Relaxed structures: Pm-3m YbIn(110) on Fd-3m LaPt2(110)

2 cells of YbIn(110) on 1 of LaPt2(110), with [1-10] along [1-10]; the film is strained by +4.3% and +4.3% in the plane and −2.0% along its normal. The learned potential PET-MAD placed the film on the substrate, for up to three pairs of terminations. DFT then relaxed up to 6 Å on each side of the interface, with the rest of the substrate held and the rest of the film rigid, and the same atoms of each slab alone.

The interface (10 In, 10 La, 20 Pt and 10 Yb atoms), relaxed in r2SCAN+rVV10:
50
Lattice="5.516 0 0 0 7.8008 0 0 0 38.4" pbc="T T F"
La 0.001 2.164 6.523
La 2.754 7.602 6.534
Pt 1.381 4.878 7.036
Pt 4.142 4.871 7.038
Pt 2.76 2.642 7.685
Pt 5.515 7.112 7.687
Pt 1.388 0.97 9.336
Pt 4.144 0.982 9.335
La 0.007 3.845 9.483
La 2.763 5.903 9.481
Pt 2.761 2.897 10.756
Pt 0.002 6.853 10.752
La 2.758 0 12.135
La 0 1.95 12.135
Pt 1.379 4.875 12.135
Pt 4.137 4.875 12.135
Pt 2.758 2.925 13.514
Pt 0 6.826 13.514
Pt 1.376 0.976 14.894
Pt 4.135 0.976 14.861
La 0.014 3.862 14.921
La 2.738 5.883 14.916
Pt 2.795 2.882 16.237
Pt 5.471 6.87 16.232
Pt 1.368 4.881 17.543
Pt 4.126 4.884 17.552
La 0.038 2.094 17.894
La 2.691 7.676 17.867
Pt 2.853 2.842 18.93
Pt 5.379 6.936 18.922
Yb 4.093 4.906 20.569
Yb 4.089 1.005 21.042
In 1.358 2.881 21.14
In 1.327 6.943 21.14
In 3.916 3.028 23.613
In 4.021 6.794 23.613
Yb 1.209 4.907 23.659
Yb 1.22 1.014 23.767
Yb 4.018 1.011 26.313
In 1.26 2.962 26.313
Yb 4.018 4.912 26.313
In 1.26 6.862 26.313
Yb 1.258 1.008 28.947
Yb 1.258 4.909 28.947
In 4.019 2.961 29.075
In 4.019 6.861 29.075
In 1.259 2.959 31.613
In 1.259 6.859 31.613
Yb 4.019 1.009 31.756
Yb 4.019 4.909 31.756

The strained slab of Pm-3m YbIn(110) alone (10 In and 10 Yb atoms), relaxed in r2SCAN+rVV10:
20
Lattice="5.516 0 0 0 7.8008 0 0 0 24" pbc="T T F"
Yb 3.958 1.025 6.709
In 1.206 2.977 6.69
Yb 3.956 4.926 6.71
In 1.206 6.875 6.69
Yb 1.222 1.026 9.344
In 3.974 2.975 9.337
Yb 1.223 4.926 9.346
In 3.974 6.877 9.337
Yb 4.004 1.026 12.001
In 1.246 2.977 12.001
Yb 4.004 4.927 12.001
In 1.246 6.877 12.001
Yb 1.244 1.023 14.635
Yb 1.244 4.923 14.635
In 4.005 2.975 14.763
In 4.005 6.876 14.763
In 1.245 2.974 17.301
In 1.245 6.874 17.301
Yb 4.005 1.024 17.444
Yb 4.005 4.924 17.444

The interface (10 In, 10 La, 20 Pt and 10 Yb atoms), relaxed in r2SCAN+rVV10:
50
Lattice="5.516 0 0 0 7.8008 0 0 0 40.32" pbc="T T F"
Pt 2.762 3.318 7.338
La 2.757 6.129 8.09
La 5.515 3.688 8.18
Pt 1.363 0.923 8.745
Pt 4.154 0.925 8.744
Pt 0.002 6.496 9.461
Pt 2.758 2.93 9.921
Pt 1.375 4.888 11.184
Pt 4.144 4.886 11.184
La 2.758 7.682 11.222
La 5.514 1.973 11.268
Pt 2.758 2.925 12.592
Pt 0 6.826 12.592
Pt 1.379 0.975 13.971
Pt 4.137 0.975 13.971
La 0 3.9 13.971
La 2.758 5.851 13.971
Pt 2.758 2.946 15.307
Pt 0 6.862 15.395
La 2.755 0.011 16.718
La 5.513 1.851 16.678
Pt 1.385 4.892 16.698
Pt 4.13 4.892 16.698
Pt 2.759 2.88 18.019
Pt 0.001 6.751 18.297
La 0.006 3.804 19.2
La 2.759 5.994 19.391
Pt 1.369 0.997 19.615
Pt 4.146 0.996 19.613
Pt 2.764 3.121 20.752
Yb 5.508 6.912 21.611
In 2.75 0.68 22.113
Yb 5.51 2.614 22.168
In 2.733 5.027 22.523
In 0.037 0.775 24.723
In 0.034 4.902 24.651
Yb 2.788 2.784 24.755
Yb 2.798 6.852 24.904
In 2.769 0.91 27.427
Yb 0.011 2.86 27.427
In 2.769 4.811 27.427
Yb 0.011 6.761 27.427
Yb 2.768 2.857 30.062
Yb 2.768 6.758 30.062
In 0.012 0.909 30.19
In 0.012 4.809 30.19
In 2.769 0.908 32.727
In 2.769 4.808 32.727
Yb 0.012 2.858 32.87
Yb 0.012 6.758 32.87

The interface (10 In, 10 La, 20 Pt and 10 Yb atoms), relaxed in r2SCAN+rVV10:
50
Lattice="5.516 0 0 0 7.8008 0 0 0 38.4" pbc="T T F"
Pt 2.758 3.145 6.539
Pt 5.511 6.63 6.529
La 2.752 6.09 7.044
La 5.513 3.678 7.05
Pt 1.379 0.981 7.824
Pt 4.133 0.978 7.824
Pt 2.758 2.953 9.139
Pt 0.004 6.793 9.129
La 5.511 2.036 10.386
La 2.756 7.716 10.387
Pt 1.38 4.877 10.464
Pt 4.142 4.875 10.463
Pt 2.758 2.925 11.819
Pt 0 6.826 11.819
Pt 1.379 0.975 13.198
Pt 4.137 0.975 13.198
La 0 3.9 13.198
La 2.758 5.851 13.198
Pt 2.759 2.911 14.587
Pt 0.001 6.812 14.552
La 2.759 0.106 15.871
La 0.001 1.927 15.893
Pt 1.375 4.86 15.917
Pt 4.145 4.86 15.917
Pt 0.003 6.842 17.316
Pt 2.761 3.014 17.506
La 2.763 6.02 18.368
La 0.005 3.753 18.555
Pt 1.393 0.964 18.8
Pt 4.132 0.965 18.801
In 0.006 6.434 20.416
Yb 2.764 3.269 20.767
In 0.006 1.623 21.174
Yb 2.764 7.698 21.275
Yb 0.012 3.743 23.514
In 2.771 1.812 23.746
In 2.77 5.517 23.663
Yb 0.011 7.503 23.708
In 0.006 1.709 26.317
Yb 2.764 3.659 26.317
In 0.006 5.61 26.317
Yb 2.764 7.56 26.317
Yb 0.004 3.656 28.951
Yb 0.004 7.557 28.951
In 2.765 1.708 29.079
In 2.765 5.609 29.079
In 0.006 1.707 31.616
In 0.006 5.607 31.616
Yb 2.765 3.657 31.759
Yb 2.765 7.557 31.759
